Relaxed structures: LaCdIn2Al4

A uniaxial stress strained LaCdIn2Al4 along [110]. Positive strain is tensile. Indices refer to the conventional cell of the ordered crystal (P4/mmm). The atoms and the rest of the lattice relaxed, so that the only stress is the imposed one.

LaCdIn2Al4 (P4/mmm), unstable to distortion according to a learned potential, relaxed in LDA (GPAW):
{"group": "P4/mmm", "cell": {"a": 4.692, "c": 7.969}, "sites": [["Al", "4i", 0, 0.5, 0.33], ["Cd", "1b", 0, 0, 0.5], ["In", "2h", 0.5, 0.5, 0.1664], ["La", "1a", 0, 0, 0]]}

LaCdIn2Al4 (P4/mmm), unstable to distortion according to a learned potential, relaxed in mBEEF (VASP):
{"group": "P4/mmm", "cell": {"a": 4.792, "c": 8.026}, "sites": [["Al", "4i", 0, 0.5, 0.3323], ["Cd", "1b", 0, 0, 0.5], ["In", "2h", 0.5, 0.5, 0.1684], ["La", "1a", 0, 0, 0]]}

LaCdIn2Al4 (P4/mmm), unstable to distortion according to a learned potential, relaxed in MS2 (VASP):
{"group": "P4/mmm", "cell": {"a": 4.798, "c": 7.981}, "sites": [["Al", "4i", 0, 0.5, 0.3315], ["Cd", "1b", 0, 0, 0.5], ["In", "2h", 0.5, 0.5, 0.1688], ["La", "1a", 0, 0, 0]]}

LaCdIn2Al4 (P4/mmm), -1.5% uniaxial strain along [110], relaxed in r2SCAN (VASP):
{"group": "Cmmm", "cell": {"a": 6.679, "b": 6.836, "c": 8.104}, "sites": [["Al", "8m", 0.25, 0.25, 0.3315], ["Cd", "2d", 0, 0, 0.5], ["In", "4l", 0, 0.5, 0.1678], ["La", "2a", 0, 0, 0]]}

LaCdIn2Al4 (P4/mmm), -1.5% uniaxial strain along [110], relaxed in PBEsol (VASP):
{"group": "Cmmm", "cell": {"a": 6.626, "b": 6.784, "c": 8.054}, "sites": [["Al", "8m", 0.25, 0.25, 0.3302], ["Cd", "2d", 0, 0, 0.5], ["In", "4l", 0, 0.5, 0.1668], ["La", "2a", 0, 0, 0]]}

LaCdIn2Al4 (P4/mmm), -1.5% uniaxial strain along [110], relaxed in mBEEF (VASP):
{"group": "Cmmm", "cell": {"a": 6.675, "b": 6.826, "c": 8.052}, "sites": [["Al", "8m", 0.25, 0.25, 0.3323], ["Cd", "2d", 0, 0, 0.5], ["In", "4l", 0, 0.5, 0.1678], ["La", "2a", 0, 0, 0]]}

LaCdIn2Al4 (P4/mmm), +1.5% uniaxial strain along [110], relaxed in r2SCAN (VASP):
{"group": "Cmmm", "cell": {"a": 6.73, "b": 6.882, "c": 8.057}, "sites": [["Al", "8m", 0.25, 0.25, 0.3313], ["Cd", "2d", 0, 0, 0.5], ["In", "4l", 0, 0.5, 0.169], ["La", "2a", 0, 0, 0]]}

LaCdIn2Al4 (P4/mmm), +1.5% uniaxial strain along [110], relaxed in PBEsol (VASP):
{"group": "Cmmm", "cell": {"a": 6.676, "b": 6.828, "c": 8.008}, "sites": [["Al", "8m", 0.25, 0.25, 0.33], ["Cd", "2d", 0, 0, 0.5], ["In", "4l", 0, 0.5, 0.1679], ["La", "2a", 0, 0, 0]]}

LaCdIn2Al4 (P4/mmm), +1.5% uniaxial strain along [110], relaxed in mBEEF (VASP):
{"group": "Cmmm", "cell": {"a": 6.731, "b": 6.878, "c": 7.997}, "sites": [["Al", "8m", 0.25, 0.25, 0.3321], ["Cd", "2d", 0, 0, 0.5], ["In", "4l", 0, 0.5, 0.1693], ["La", "2a", 0, 0, 0]]}

LaCdIn2Al4 (P4/mmm), +3% uniaxial strain along [110], relaxed in r2SCAN (VASP):
{"group": "Cmmm", "cell": {"a": 6.676, "b": 6.984, "c": 8.033}, "sites": [["Al", "8m", 0.25, 0.25, 0.3311], ["Cd", "2d", 0, 0, 0.5], ["In", "4l", 0, 0.5, 0.1696], ["La", "2a", 0, 0, 0]]}

LaCdIn2Al4 (P4/mmm), +3% uniaxial strain along [110], relaxed in PBEsol (VASP):
{"group": "Cmmm", "cell": {"a": 6.627, "b": 6.928, "c": 7.98}, "sites": [["Al", "8m", 0.25, 0.25, 0.3298], ["Cd", "2d", 0, 0, 0.5], ["In", "4l", 0, 0.5, 0.1687], ["La", "2a", 0, 0, 0]]}

LaCdIn2Al4 (P4/mmm), +3% uniaxial strain along [110], relaxed in LDA (GPAW):
{"group": "Cmmm", "cell": {"a": 6.55, "b": 6.834, "c": 7.909}, "sites": [["Al", "8m", 0.25, 0.25, 0.3297], ["Cd", "2d", 0, 0, 0.5], ["In", "4l", 0, 0.5, 0.1679], ["La", "2a", 0, 0, 0]]}

LaCdIn2Al4 (P4/mmm), +3% uniaxial strain along [110], relaxed in mBEEF (VASP):
{"group": "Cmmm", "cell": {"a": 6.68, "b": 6.98, "c": 7.972}, "sites": [["Al", "8m", 0.25, 0.25, 0.3319], ["Cd", "2d", 0, 0, 0.5], ["In", "4l", 0, 0.5, 0.1701], ["La", "2a", 0, 0, 0]]}

LaCdIn2Al4 (P4/mmm), +3% uniaxial strain along [110], relaxed in MS2 (VASP):
{"group": "Cmmm", "cell": {"a": 6.677, "b": 6.989, "c": 7.934}, "sites": [["Al", "8m", 0.25, 0.25, 0.331], ["Cd", "2d", 0, 0, 0.5], ["In", "4l", 0, 0.5, 0.1702], ["La", "2a", 0, 0, 0]]}

LaCdIn2Al4 (P4/mmm), +3% uniaxial strain along [110], other dimensions held, relaxed in r2SCAN (VASP):
{"group": "Cmmm", "cell": {"a": 6.78, "b": 6.984, "c": 8.083}, "sites": [["Al", "8m", 0.25, 0.25, 0.3314], ["Cd", "2d", 0, 0, 0.5], ["In", "4l", 0, 0.5, 0.1698], ["La", "2a", 0, 0, 0]]}

LaCdIn2Al4 (P4/mmm), +3% uniaxial strain along [110], other dimensions held, relaxed in PBEsol (VASP):
{"group": "Cmmm", "cell": {"a": 6.727, "b": 6.928, "c": 8.033}, "sites": [["Al", "8m", 0.25, 0.25, 0.3301], ["Cd", "2d", 0, 0, 0.5], ["In", "4l", 0, 0.5, 0.1687], ["La", "2a", 0, 0, 0]]}

LaCdIn2Al4 (P4/mmm), +3% uniaxial strain along [110], other dimensions held, relaxed in mBEEF (VASP):
{"group": "Cmmm", "cell": {"a": 6.777, "b": 6.98, "c": 8.026}, "sites": [["Al", "8m", 0.25, 0.25, 0.3322], ["Cd", "2d", 0, 0, 0.5], ["In", "4l", 0, 0.5, 0.1699], ["La", "2a", 0, 0, 0]]}
